Relaxed structures from a DFT study of these cases, among others:
- the reaction Ga* + 3 F* → Ga vacancy + GaF3(g) at a top Ga atom (originally bonded to 3 F and 2 O) on fluorinated β-Ga2O3(010), with 11.6 F per nm²
- the vacancy left by removing a top Ga atom (originally bonded to 3 F and 2 O) and 3 F on fluorinated β-Ga2O3(010), with 11.6 F per nm²
- the reaction Ga* + 3 F* + HCl(g) → Ga vacancy + GaF2Cl(g) + HF(g) at a top Ga atom (originally bonded to 3 F and 2 O) on fluorinated β-Ga2O3(010), with 11.6 F per nm²
- the reaction Ga* + F* + HCl(g) → GaCl* + HF(g) at a top Ga atom (originally bonded to 3 F and 2 O) on fluorinated β-Ga2O3(010), with 11.6 F per nm²
- the reaction GaCl* + 2 F* → Ga vacancy + GaF2Cl(g) at a top Ga atom (originally bonded to 3 F and 2 O) on fluorinated β-Ga2O3(010), with 11.6 F per nm²
- the reaction Ga* + F* + SiCl4(g) → GaCl* + SiFCl3(g) at a top Ga atom (originally bonded to 3 F and 2 O) on fluorinated β-Ga2O3(010), with 11.6 F per nm²
- a top Ga atom (originally bonded to 3 F and 2 O) carrying 1 Cl (the surface has 1 F fewer) on fluorinated β-Ga2O3(010), with 11.6 F per nm²
- the reaction Ga* + 3 F* + SiCl4(g) → Ga vacancy + GaF2Cl(g) + SiFCl3(g) at a top Ga atom (originally bonded to 3 F and 2 O) on fluorinated β-Ga2O3(010), with 11.6 F per nm²

They can include metastable forms and reference structures, such as a clean host or a free molecule. Learned potentials proposed many of the starting structures, and made any amorphous part.

A slab (F32Ga48O56), relaxed in r2SCAN+rVV10 with the first 48 atoms held:
136
Lattice="11.595 0 0 -2.9132 11.8541 0 0 0 30" pbc="T T F"
F 0.421 1.846 6.002
F 6.207 1.847 6.006
F 2.45 10.017 6.001
F 8.243 10.016 6
F 1.438 5.93 6.186
F 7.235 5.929 6.186
F 4.337 5.929 6.371
F 10.134 5.93 6.371
Ga 0.072 5.023 7.224
Ga 5.868 5.022 7.224
Ga 2.802 6.839 7.224
Ga 8.6 6.838 7.224
F 1.545 0.019 7.572
F 7.342 0.02 7.572
Ga 1.18 1.976 7.566
Ga 6.975 1.976 7.567
O 1.456 3.825 7.609
F 4.438 3.794 7.647
O 7.253 3.825 7.608
F 10.237 3.793 7.646
O 1.418 8.035 7.608
O 7.216 8.034 7.609
F -1.565 8.067 7.646
F 4.232 8.066 7.645
Ga 1.692 9.885 7.566
Ga 7.489 9.884 7.566
F 1.327 11.842 7.574
F 7.126 11.844 7.573
O 0.003 5.939 8.832
O 2.871 5.923 8.832
O 5.801 5.938 8.832
O 8.669 5.922 8.832
O 2.711 2.022 8.922
O 8.508 2.022 8.923
Ga 2.882 4.02 8.894
Ga 8.68 4.019 8.893
Ga -0.009 7.841 8.893
Ga 5.79 7.84 8.894
O 0.161 9.838 8.921
O 5.959 9.839 8.92
Ga 4.268 1.071 9.055
Ga 10.066 1.071 9.054
O 0.104 1.823 9.086
O 5.9 1.823 9.087
O 2.77 10.037 9.085
O 8.567 10.038 9.085
Ga -1.396 10.79 9.053
Ga 4.402 10.79 9.053
Ga -0.033 4.851 10.323
Ga 5.764 4.851 10.324
Ga 2.907 7.01 10.324
Ga 8.704 7.009 10.323
O 4.158 3.972 10.374
O 9.957 3.971 10.373
O -1.285 7.89 10.373
O 4.512 7.89 10.373
O 1.539 3.849 10.471
O 7.336 3.849 10.471
O 1.335 8.012 10.47
O 7.132 8.012 10.47
O 4.265 0.061 10.589
O 10.062 0.061 10.589
Ga 1.342 1.858 10.562
Ga 7.14 1.857 10.562
Ga 1.532 10.003 10.561
Ga 7.33 10.003 10.562
O -1.391 11.799 10.588
O 4.406 11.798 10.588
Ga 2.989 4.076 11.892
Ga 8.786 4.076 11.891
O 0.066 5.872 11.866
O 5.863 5.872 11.866
O 2.807 5.989 11.866
O 8.605 5.989 11.866
Ga -0.115 7.785 11.892
Ga 5.683 7.784 11.892
O 2.791 2.085 11.984
O 8.589 2.085 11.984
O 0.083 9.775 11.983
O 5.88 9.775 11.983
Ga 4.363 1.083 12.132
Ga 10.161 1.083 12.131
O 0.171 1.963 12.08
O 5.969 1.962 12.08
O 2.703 9.898 12.08
O 8.5 9.898 12.08
Ga -1.489 10.778 12.131
Ga 4.308 10.778 12.131
O 4.227 4.112 13.367
O 10.024 4.113 13.367
Ga 0.061 4.863 13.401
Ga 5.859 4.863 13.401
Ga 2.813 6.998 13.402
Ga 8.61 6.998 13.401
O -1.352 7.748 13.368
O 4.445 7.748 13.368
O 1.617 3.91 13.534
O 7.415 3.91 13.534
O 1.257 7.951 13.534
O 7.055 7.951 13.535
O 1.46 0.011 13.623
O 7.257 0.012 13.622
Ga 1.448 1.913 13.561
Ga 7.245 1.914 13.56
Ga 1.426 9.947 13.56
Ga 7.224 9.947 13.56
O 1.414 11.849 13.623
O 7.212 11.849 13.623
F -0.109 2.139 14.808
O 2.876 2.107 14.843
F 5.688 2.139 14.809
O 8.673 2.107 14.844
F 2.983 9.721 14.809
F 8.78 9.721 14.808
O -0.001 9.753 14.844
O 5.796 9.753 14.843
Ga 3.15 3.956 14.885
Ga 8.947 3.955 14.885
F 0.09 5.947 14.88
F 2.784 5.913 14.881
F 5.888 5.947 14.88
F 8.582 5.913 14.88
Ga -0.275 7.905 14.885
Ga 5.523 7.905 14.885
Ga 4.259 0.911 15.231
Ga 10.056 0.911 15.23
Ga -1.385 10.949 15.23
Ga 4.412 10.95 15.23
F 5.793 0.004 16.083
F 11.59 0.003 16.082
F 2.893 0.005 16.268
F 8.691 0.003 16.268
F 3.909 4.089 16.449
F 9.706 4.088 16.449
F -1.033 7.772 16.45
F 4.765 7.774 16.45

A slab (ClF31Ga48O56), relaxed in r2SCAN+rVV10 with the first 48 atoms held:
136
Lattice="11.595 0 0 -2.9132 11.8541 0 0 0 30" pbc="T T F"
F 0.421 1.846 6.002
F 6.207 1.847 6.006
F 2.45 10.017 6.001
F 8.243 10.016 6
F 1.438 5.93 6.186
F 7.235 5.929 6.186
F 4.337 5.929 6.371
F 10.134 5.93 6.371
Ga 0.072 5.023 7.224
Ga 5.868 5.022 7.224
Ga 2.802 6.839 7.224
Ga 8.6 6.838 7.224
F 1.545 0.019 7.572
F 7.342 0.02 7.572
Ga 1.18 1.976 7.566
Ga 6.975 1.976 7.567
O 1.456 3.825 7.609
F 4.438 3.794 7.647
O 7.253 3.825 7.608
F 10.237 3.793 7.646
O 1.418 8.035 7.608
O 7.216 8.034 7.609
F -1.565 8.067 7.646
F 4.232 8.066 7.645
Ga 1.692 9.885 7.566
Ga 7.489 9.884 7.566
F 1.327 11.842 7.574
F 7.126 11.844 7.573
O 0.003 5.939 8.832
O 2.871 5.923 8.832
O 5.801 5.938 8.832
O 8.669 5.922 8.832
O 2.711 2.022 8.922
O 8.508 2.022 8.923
Ga 2.882 4.02 8.894
Ga 8.68 4.019 8.893
Ga -0.009 7.841 8.893
Ga 5.79 7.84 8.894
O 0.161 9.838 8.921
O 5.959 9.839 8.92
Ga 4.268 1.071 9.055
Ga 10.066 1.071 9.054
O 0.104 1.823 9.086
O 5.9 1.823 9.087
O 2.77 10.037 9.085
O 8.567 10.038 9.085
Ga -1.396 10.79 9.053
Ga 4.402 10.79 9.053
Ga 5.764 4.848 10.322
Ga -0.036 4.851 10.323
Ga 2.907 7.013 10.322
Ga 8.707 7.01 10.323
O 4.157 3.971 10.375
O 9.956 3.968 10.373
O -1.285 7.893 10.373
O 4.514 7.891 10.374
O 7.334 3.844 10.472
O 1.539 3.851 10.469
O 1.337 8.017 10.471
O 7.133 8.011 10.469
O 4.262 0.066 10.595
O 10.063 0.058 10.585
Ga 1.343 1.859 10.558
Ga 7.139 1.852 10.563
Ga 1.533 10.008 10.563
Ga 7.329 10.001 10.559
O -1.392 11.802 10.585
O 4.409 11.793 10.594
Ga 2.983 4.081 11.891
Ga 8.784 4.069 11.891
O 0.063 5.878 11.861
O 5.863 5.866 11.865
O 2.808 5.995 11.866
O 8.608 5.983 11.861
Ga -0.112 7.791 11.891
Ga 5.688 7.78 11.89
O 2.79 2.086 11.989
O 8.588 2.079 11.985
O 0.084 9.781 11.985
O 5.882 9.774 11.988
Ga 4.361 1.08 12.146
Ga 10.16 1.079 12.125
O 5.975 1.943 12.085
O 0.166 1.968 12.072
O 2.697 9.917 12.084
O 8.506 9.892 12.072
Ga -1.488 10.781 12.125
Ga 4.311 10.78 12.146
O 4.221 4.113 13.367
O 10.021 4.113 13.367
Ga 0.054 4.873 13.397
Ga 5.858 4.852 13.398
Ga 2.814 7.008 13.399
Ga 8.618 6.987 13.398
O -1.35 7.747 13.367
O 4.451 7.747 13.367
Ga 1.436 1.921 13.55
O 1.612 3.925 13.52
O 7.413 3.902 13.534
O 7.06 7.936 13.521
O 1.259 7.958 13.534
Ga 7.236 9.94 13.55
O 1.454 0.015 13.613
Ga 7.243 1.901 13.571
Ga 1.429 9.96 13.571
O 7.218 11.846 13.614
O 4.315 0.011 13.658
O 4.356 11.849 13.657
F 5.672 2.121 14.78
O 8.671 2.099 14.85
F -0.107 2.158 14.801
F 3 9.74 14.779
F 8.779 9.703 14.802
O 0 9.761 14.849
O 2.83 2.136 14.856
Ga 8.944 3.948 14.885
Ga 3.136 3.979 14.88
F 2.783 5.925 14.883
F 5.889 5.935 14.883
F 8.581 5.909 14.88
F 0.091 5.951 14.88
Ga -0.272 7.912 14.885
Ga 5.537 7.882 14.88
O 5.842 9.725 14.856
Ga 10.081 0.919 15.22
Ga -1.409 10.941 15.219
Ga 4.177 0.942 15.26
Ga 4.495 10.919 15.26
F 11.59 0.004 16.068
F 2.762 0.03 16.281
F 5.908 11.833 16.281
F 3.924 4.083 16.434
F 9.709 4.085 16.446
F -1.036 7.775 16.447
F 4.75 7.777 16.435
Cl 5.793 0.003 16.692

A slab (ClF31Ga48O56), relaxed in r2SCAN+rVV10 with the first 48 atoms held:
136
Lattice="11.595 0 0 -2.9132 11.8541 0 0 0 30" pbc="T T F"
F 0.421 1.846 6.002
F 6.207 1.847 6.006
F 2.45 10.017 6.001
F 8.243 10.016 6
F 1.438 5.93 6.186
F 7.235 5.929 6.186
F 4.337 5.929 6.371
F 10.134 5.93 6.371
Ga 0.072 5.023 7.224
Ga 5.868 5.022 7.224
Ga 2.802 6.839 7.224
Ga 8.6 6.838 7.224
F 1.545 0.019 7.572
F 7.342 0.02 7.572
Ga 1.18 1.976 7.566
Ga 6.975 1.976 7.567
O 1.456 3.825 7.609
F 4.438 3.794 7.647
O 7.253 3.825 7.608
F 10.237 3.793 7.646
O 1.418 8.035 7.608
O 7.216 8.034 7.609
F -1.565 8.067 7.646
F 4.232 8.066 7.645
Ga 1.692 9.885 7.566
Ga 7.489 9.884 7.566
F 1.327 11.842 7.574
F 7.126 11.844 7.573
O 0.003 5.939 8.832
O 2.871 5.923 8.832
O 5.801 5.938 8.832
O 8.669 5.922 8.832
O 2.711 2.022 8.922
O 8.508 2.022 8.923
Ga 2.882 4.02 8.894
Ga 8.68 4.019 8.893
Ga -0.009 7.841 8.893
Ga 5.79 7.84 8.894
O 0.161 9.838 8.921
O 5.959 9.839 8.92
Ga 4.268 1.071 9.055
Ga 10.066 1.071 9.054
O 0.104 1.823 9.086
O 5.9 1.823 9.087
O 2.77 10.037 9.085
O 8.567 10.038 9.085
Ga -1.396 10.79 9.053
Ga 4.402 10.79 9.053
Ga 5.763 4.849 10.322
Ga -0.033 4.852 10.324
Ga 2.906 7.009 10.325
Ga 8.705 7.011 10.322
O 4.158 3.97 10.374
O 9.957 3.972 10.373
O -1.285 7.891 10.373
O 4.512 7.889 10.373
O 1.538 3.848 10.471
O 7.336 3.849 10.47
O 1.335 8.013 10.471
O 7.133 8.012 10.469
O 4.266 0.065 10.594
O 10.062 0.059 10.586
Ga 1.343 1.854 10.561
Ga 7.138 1.859 10.561
Ga 1.531 10.006 10.561
Ga 7.331 10.002 10.561
O -1.393 11.795 10.593
O 4.407 11.801 10.585
Ga 2.986 4.074 11.891
Ga 8.787 4.079 11.891
O 0.067 5.874 11.866
O 5.862 5.87 11.864
O 2.807 5.987 11.867
O 8.607 5.99 11.864
Ga -0.113 7.787 11.891
Ga 5.682 7.782 11.891
O 2.789 2.081 11.982
O 8.591 2.087 11.98
O 0.085 9.78 11.982
O 5.879 9.773 11.98
Ga 4.363 1.084 12.141
Ga 10.161 1.08 12.128
O 0.173 1.955 12.079
O 5.97 1.963 12.084
O 2.701 9.905 12.079
O 8.5 9.897 12.083
Ga -1.488 10.777 12.14
Ga 4.309 10.78 12.127
O 4.226 4.108 13.366
O 10.025 4.115 13.367
Ga 0.062 4.865 13.403
Ga 5.858 4.86 13.398
Ga 2.813 6.995 13.404
Ga 8.612 7.001 13.399
O 4.444 7.746 13.367
O -1.351 7.752 13.366
O 1.615 3.907 13.533
O 7.417 3.913 13.529
O 7.052 7.947 13.529
O 1.26 7.954 13.535
O 1.447 -0.001 13.645
O 4.342 0.007 13.646
O 7.268 0.012 13.616
Ga 1.443 1.904 13.562
Ga 7.257 1.913 13.553
Ga 7.214 9.948 13.553
Ga 1.432 9.957 13.562
O 7.203 11.849 13.616
F -0.106 2.136 14.804
O 2.883 2.091 14.823
O 8.669 2.114 14.843
F 5.705 2.162 14.823
F 2.98 9.726 14.804
O 5.801 9.747 14.844
F 8.765 9.698 14.822
O -0.009 9.77 14.823
Ga 3.142 3.945 14.879
Ga 8.946 3.961 14.884
F 2.787 5.907 14.881
F 5.887 5.942 14.88
F 8.583 5.919 14.88
F 0.088 5.953 14.88
Ga -0.266 7.915 14.879
Ga 5.524 7.899 14.884
Ga 10.041 0.913 15.228
Ga 4.43 10.948 15.228
Ga 4.309 0.939 15.251
Ga -1.434 10.922 15.25
F 5.895 0.017 16.086
F 8.579 11.843 16.085
F 8.694 0.003 16.27
F 3.896 4.06 16.448
F 9.706 4.093 16.447
F -1.017 7.799 16.449
F 4.763 7.767 16.447
Cl 2.897 0.003 16.865

A slab (ClF31Ga48O56), relaxed in r2SCAN+rVV10 with the first 48 atoms held:
136
Lattice="11.595 0 0 -2.9132 11.8541 0 0 0 30" pbc="T T F"
F 0.421 1.846 6.002
F 6.207 1.847 6.006
F 2.45 10.017 6.001
F 8.243 10.016 6
F 1.438 5.93 6.186
F 7.235 5.929 6.186
F 4.337 5.929 6.371
F 10.134 5.93 6.371
Ga 0.072 5.023 7.224
Ga 5.868 5.022 7.224
Ga 2.802 6.839 7.224
Ga 8.6 6.838 7.224
F 1.545 0.019 7.572
F 7.342 0.02 7.572
Ga 1.18 1.976 7.566
Ga 6.975 1.976 7.567
O 1.456 3.825 7.609
F 4.438 3.794 7.647
O 7.253 3.825 7.608
F 10.237 3.793 7.646
O 1.418 8.035 7.608
O 7.216 8.034 7.609
F -1.565 8.067 7.646
F 4.232 8.066 7.645
Ga 1.692 9.885 7.566
Ga 7.489 9.884 7.566
F 1.327 11.842 7.574
F 7.126 11.844 7.573
O 0.003 5.939 8.832
O 2.871 5.923 8.832
O 5.801 5.938 8.832
O 8.669 5.922 8.832
O 2.711 2.022 8.922
O 8.508 2.022 8.923
Ga 2.882 4.02 8.894
Ga 8.68 4.019 8.893
Ga -0.009 7.841 8.893
Ga 5.79 7.84 8.894
O 0.161 9.838 8.921
O 5.959 9.839 8.92
Ga 4.268 1.071 9.055
Ga 10.066 1.071 9.054
O 0.104 1.823 9.086
O 5.9 1.823 9.087
O 2.77 10.037 9.085
O 8.567 10.038 9.085
Ga -1.396 10.79 9.053
Ga 4.402 10.79 9.053
Ga -0.037 4.846 10.316
Ga 5.76 4.846 10.323
Ga 2.911 7.015 10.319
Ga 8.715 7.013 10.319
O 4.155 3.963 10.386
O 9.953 3.963 10.371
O -1.284 7.907 10.368
O 4.522 7.884 10.376
Ga 1.352 1.863 10.547
O 7.326 3.828 10.479
O 1.539 3.852 10.464
O 1.344 8.025 10.467
O 7.134 8.002 10.465
O 10.062 0.049 10.576
O 4.267 0.08 10.602
Ga 7.13 1.843 10.572
Ga 1.535 10.016 10.565
Ga 7.328 9.993 10.557
O -1.391 11.808 10.581
O 4.405 11.789 10.606
O 0.056 5.899 11.832
O 8.601 5.976 11.848
Ga 2.977 4.089 11.906
Ga 8.78 4.069 11.887
O 5.85 5.838 11.881
O 2.822 6.002 11.865
Ga -0.106 7.813 11.886
Ga 5.703 7.764 11.892
O 0.153 1.973 12.048
O 2.784 2.09 11.991
O 8.6 2.065 11.978
O 0.091 9.798 11.981
O 5.892 9.772 11.985
Ga 10.167 1.054 12.117
O 2.693 9.945 12.082
O 8.515 9.884 12.062
Ga -1.485 10.783 12.12
Ga 4.356 1.084 12.156
O 5.99 1.922 12.151
Ga 4.322 10.776 12.175
O 4.199 4.065 13.426
O 10.016 4.137 13.357
Ga 5.841 4.811 13.407
Ga 0.035 4.923 13.376
Ga 8.622 6.975 13.388
Ga 2.815 7.057 13.375
O -1.35 7.741 13.358
O 4.466 7.756 13.356
Ga 1.381 1.933 13.517
O 7.409 3.87 13.543
O 1.584 3.967 13.474
O 7.063 7.914 13.495
O 1.238 7.964 13.503
Ga 7.246 9.924 13.542
O 1.474 0.016 13.608
Ga 7.35 1.846 13.558
Ga 1.456 9.977 13.593
O 7.264 11.835 13.608
O 4.318 0.053 13.699
O 4.402 11.814 13.706
F 2.985 9.7 14.713
O 8.745 2.098 14.821
F -0.116 2.182 14.796
F 8.783 9.691 14.789
O 0.005 9.764 14.841
O 2.662 2.18 14.866
Ga 3.014 4.029 14.895
Ga 8.958 3.95 14.886
F 5.884 5.907 14.88
F 8.57 5.904 14.873
F 0.083 5.96 14.887
F 2.768 5.983 14.851
Ga -0.273 7.914 14.876
Ga 5.549 7.858 14.876
O 5.892 9.69 14.863
Ga 10.138 0.908 15.22
Ga -1.402 10.916 15.208
Ga 3.976 0.998 15.251
Ga 4.565 10.858 15.346
Cl 5.773 2.164 15.662
F 0.116 0.015 16.068
F -0.053 11.838 16.319
F 6.083 11.82 16.296
F 4.756 7.744 16.422
F -1.075 7.8 16.42
F 9.679 4.105 16.462
F 3.505 4.173 16.555
F 3.458 11.33 16.608

A slab (F29Ga47O56), relaxed in r2SCAN+rVV10 with the first 48 atoms held:
132
Lattice="11.595 0 0 -2.9132 11.8541 0 0 0 30" pbc="T T F"
F 0.421 1.846 6.002
F 6.207 1.847 6.006
F 2.45 10.017 6.001
F 8.243 10.016 6
F 1.438 5.93 6.186
F 7.235 5.929 6.186
F 4.337 5.929 6.371
F 10.134 5.93 6.371
Ga 0.072 5.023 7.224
Ga 5.868 5.022 7.224
Ga 2.802 6.839 7.224
Ga 8.6 6.838 7.224
F 1.545 0.019 7.572
F 7.342 0.02 7.572
Ga 1.18 1.976 7.566
Ga 6.975 1.976 7.567
O 1.456 3.825 7.609
F 4.438 3.794 7.647
O 7.253 3.825 7.608
F 10.237 3.793 7.646
O 1.418 8.035 7.608
O 7.216 8.034 7.609
F -1.565 8.067 7.646
F 4.232 8.066 7.645
Ga 1.692 9.885 7.566
Ga 7.489 9.884 7.566
F 1.327 11.842 7.574
F 7.126 11.844 7.573
O 0.003 5.939 8.832
O 2.871 5.923 8.832
O 5.801 5.938 8.832
O 8.669 5.922 8.832
O 2.711 2.022 8.922
O 8.508 2.022 8.923
Ga 2.882 4.02 8.894
Ga 8.68 4.019 8.893
Ga -0.009 7.841 8.893
Ga 5.79 7.84 8.894
O 0.161 9.838 8.921
O 5.959 9.839 8.92
Ga 4.268 1.071 9.055
Ga 10.066 1.071 9.054
O 0.104 1.823 9.086
O 5.9 1.823 9.087
O 2.77 10.037 9.085
O 8.567 10.038 9.085
Ga -1.396 10.79 9.053
Ga 4.402 10.79 9.053
Ga -0.032 4.849 10.337
Ga 5.731 4.842 10.324
Ga 2.909 6.987 10.34
Ga 8.702 7.004 10.319
O 4.134 3.968 10.409
O 9.942 3.986 10.39
O -1.303 7.908 10.358
O 4.51 7.889 10.366
O 1.34 8.002 10.439
O 1.53 3.849 10.453
O 7.317 3.856 10.486
O 7.138 8.023 10.487
Ga 1.516 10.016 10.537
Ga 7.355 10.005 10.545
O 10.046 0.049 10.576
O 4.271 0.066 10.597
Ga 1.353 1.854 10.561
Ga 7.114 1.88 10.575
O -1.399 11.784 10.599
O 4.423 11.829 10.561
Ga -0.091 7.805 11.826
Ga 8.78 4.08 11.916
O 0.018 5.903 11.881
O 5.864 5.886 11.863
O 2.877 5.967 11.883
O 8.62 6.007 11.878
Ga 5.664 7.787 11.872
O 2.787 2.064 11.986
O 8.568 2.098 12.002
Ga 2.941 4.052 11.982
O 0.096 9.769 11.961
O 5.864 9.793 11.957
O 2.759 9.887 12.008
Ga 10.139 1.101 12.091
O 0.149 1.94 12.053
O 5.953 1.895 12.108
O 8.499 9.945 12.119
Ga 4.307 10.835 12.092
Ga 4.327 1.031 12.199
Ga -1.458 10.809 12.194
O 1.545 3.902 13.387
O 4.27 4.015 13.439
O 10.014 4.142 13.421
Ga 0.064 4.895 13.433
Ga 5.848 4.885 13.392
Ga 8.649 7.029 13.389
O 4.511 7.782 13.391
O -1.354 7.891 13.378
O 1.359 7.912 13.363
Ga 7.111 10.039 13.436
O 7.412 3.937 13.529
Ga 2.919 6.894 13.467
Ga 1.588 9.911 13.497
O 10.11 0.059 13.611
Ga 7.181 1.884 13.6
Ga 1.386 1.975 13.551
O 7.137 8.033 13.567
O 4.354 11.821 13.637
O -1.457 11.849 13.693
O 1.354 11.764 13.66
Ga -0.034 7.995 14.657
F 5.708 2.148 14.829
F 3.044 9.691 14.825
O 2.746 1.861 14.858
F -0.092 2.138 14.87
O 8.563 2.113 14.903
Ga 8.866 3.981 14.892
F 5.974 5.979 14.859
F 8.629 5.993 14.893
F -0.022 6.138 14.943
Ga 5.633 7.915 14.891
O 0.292 9.731 14.912
O 5.954 9.799 14.897
F 2.753 6.031 14.977
Ga -0.059 11.767 14.985
Ga 4.023 3.088 15.053
Ga 10.022 1.063 15.187
Ga 4.475 10.823 15.212
F 4.436 4.023 16.436
F 9.653 4.142 16.436
F 10.277 0.028 16.539
F 4.921 7.851 16.473
F 4.189 11.768 16.615
F -0.164 11.687 16.716

A slab (F29Ga47O56), relaxed in r2SCAN+rVV10 with the first 48 atoms held:
132
Lattice="11.595 0 0 -2.9132 11.8541 0 0 0 30" pbc="T T F"
F 0.421 1.846 6.002
F 6.207 1.847 6.006
F 2.45 10.017 6.001
F 8.243 10.016 6
F 1.438 5.93 6.186
F 7.235 5.929 6.186
F 4.337 5.929 6.371
F 10.134 5.93 6.371
Ga 0.072 5.023 7.224
Ga 5.868 5.022 7.224
Ga 2.802 6.839 7.224
Ga 8.6 6.838 7.224
F 1.545 0.019 7.572
F 7.342 0.02 7.572
Ga 1.18 1.976 7.566
Ga 6.975 1.976 7.567
O 1.456 3.825 7.609
F 4.438 3.794 7.647
O 7.253 3.825 7.608
F 10.237 3.793 7.646
O 1.418 8.035 7.608
O 7.216 8.034 7.609
F -1.565 8.067 7.646
F 4.232 8.066 7.645
Ga 1.692 9.885 7.566
Ga 7.489 9.884 7.566
F 1.327 11.842 7.574
F 7.126 11.844 7.573
O 0.003 5.939 8.832
O 2.871 5.923 8.832
O 5.801 5.938 8.832
O 8.669 5.922 8.832
O 2.711 2.022 8.922
O 8.508 2.022 8.923
Ga 2.882 4.02 8.894
Ga 8.68 4.019 8.893
Ga -0.009 7.841 8.893
Ga 5.79 7.84 8.894
O 0.161 9.838 8.921
O 5.959 9.839 8.92
Ga 4.268 1.071 9.055
Ga 10.066 1.071 9.054
O 0.104 1.823 9.086
O 5.9 1.823 9.087
O 2.77 10.037 9.085
O 8.567 10.038 9.085
Ga -1.396 10.79 9.053
Ga 4.402 10.79 9.053
Ga -0.039 4.85 10.333
Ga 5.726 4.844 10.322
Ga 8.712 7.011 10.321
O 4.125 3.976 10.413
O 9.941 3.971 10.383
Ga 2.909 6.98 10.352
O -1.285 7.902 10.368
O 4.505 7.898 10.37
O 1.524 3.849 10.454
O 7.313 3.855 10.482
O 1.347 8.007 10.46
O 7.135 8.024 10.481
Ga 1.524 10.006 10.524
Ga 7.338 9.995 10.527
O 10.04 0.041 10.57
O 4.272 0.056 10.585
Ga 1.349 1.863 10.562
Ga 7.126 1.871 10.562
O -1.405 11.794 10.587
O 4.415 11.813 10.58
Ga 8.779 4.084 11.907
O 0.023 5.885 11.872
O 5.828 5.901 11.855
O 2.867 5.981 11.91
O 8.634 6.007 11.877
Ga -0.09 7.781 11.885
Ga 5.647 7.797 11.89
O 0.087 9.785 11.93
O 2.78 2.061 11.968
O 8.564 2.084 11.993
Ga 2.926 4.06 11.99
O 5.861 9.806 11.966
Ga 10.134 1.093 12.076
O 0.144 1.922 12.072
O 5.957 1.874 12.086
O 2.757 9.896 12.052
O 8.499 9.947 12.094
Ga 4.304 10.848 12.141
Ga 4.318 1.036 12.178
Ga -1.468 10.821 12.172
O 1.538 3.856 13.389
O 4.284 3.96 13.411
O 10.023 4.087 13.404
Ga 0.07 4.884 13.431
Ga 5.824 4.891 13.369
Ga 8.689 7.05 13.384
O -1.346 7.946 13.356
O 1.304 7.947 13.449
O 4.46 7.86 13.422
Ga 1.432 9.928 13.394
Ga 7.151 9.993 13.404
Ga 1.421 1.944 13.544
O 7.393 3.958 13.477
Ga 2.856 6.942 13.49
O 7.112 7.977 13.496
O 10.121 0.05 13.624
Ga 7.143 1.918 13.568
O 1.368 11.794 13.633
O -1.452 11.844 13.669
O 4.413 11.827 13.707
F 5.716 2.139 14.84
F 0.048 6.071 14.83
O 2.763 1.837 14.865
O 8.493 2.192 14.873
Ga 8.852 4.052 14.864
F 2.898 5.958 14.935
F 5.936 5.956 14.855
F 8.583 5.975 14.868
Ga 5.641 7.877 14.886
Ga -0.226 8.08 14.885
O 6.081 9.737 14.902
O 0.389 9.829 14.907
Ga 4.017 3.088 15.045
Ga -0.065 11.727 15.004
Ga 9.934 1.15 15.09
F -0.068 1.975 15.069
Ga 4.815 10.963 15.314
F 3.296 10.55 16.024
F -1.321 7.899 16.227
F 9.04 0.082 16.324
F 9.667 4.05 16.406
F 4.457 3.977 16.451
F 4.986 7.86 16.492
F -0.614 11.698 16.661
